Relaxed structures: La2PtAs2

In La2PtAs2, every As atom was replaced by P, Sb or Bi. Each began in the structure of La2PtAs2, and the atoms and the lattice relaxed within its symmetry.

La2PtP2 (P63/mmc), relaxed in PBEsol (VASP):
{"group": "P6_3/mmc", "cell": {"a": 4.181, "c": 15.179}, "sites": [["La", "4f", "1/3", "2/3", 0.6147], ["P", "2a", 0, 0, 0], ["P", "2c", "1/3", "2/3", 0.25], ["Pt", "2b", 0, 0, 0.25]]}

La2PtSb2 (P63/mmc), relaxed in PBEsol (VASP):
{"group": "P6_3/mmc", "cell": {"a": 4.569, "c": 15.611}, "sites": [["La", "4f", "1/3", "2/3", 0.6202], ["Pt", "2b", 0, 0, 0.25], ["Sb", "2a", 0, 0, 0], ["Sb", "2c", "1/3", "2/3", 0.25]]}

La2PtBi2 (P63/mmc), unstable to distortion according to a learned potential, relaxed in PBEsol (VASP):
{"group": "P6_3/mmc", "cell": {"a": 4.691, "c": 15.546}, "sites": [["Bi", "2a", 0, 0, 0], ["Bi", "2c", "1/3", "2/3", 0.25], ["La", "4f", "1/3", "2/3", 0.6212], ["Pt", "2b", 0, 0, 0.25]]}

La2PtP2 (P63/mmc), held on the lattice of La2PtAs2, relaxed in r2SCAN (VASP):
{"group": "P6_3/mmc", "cell": {"a": 4.375, "c": 15.331}, "sites": [["La", "4f", "1/3", "2/3", 0.6173], ["P", "2a", 0, 0, 0], ["P", "2c", "1/3", "2/3", 0.25], ["Pt", "2b", 0, 0, 0.25]]}

La2PtP2 (P63/mmc), held on the lattice of La2PtAs2, relaxed in PBEsol (VASP):
{"group": "P6_3/mmc", "cell": {"a": 4.34, "c": 15.068}, "sites": [["La", "4f", "1/3", "2/3", 0.6171], ["P", "2a", 0, 0, 0], ["P", "2c", "1/3", "2/3", 0.25], ["Pt", "2b", 0, 0, 0.25]]}
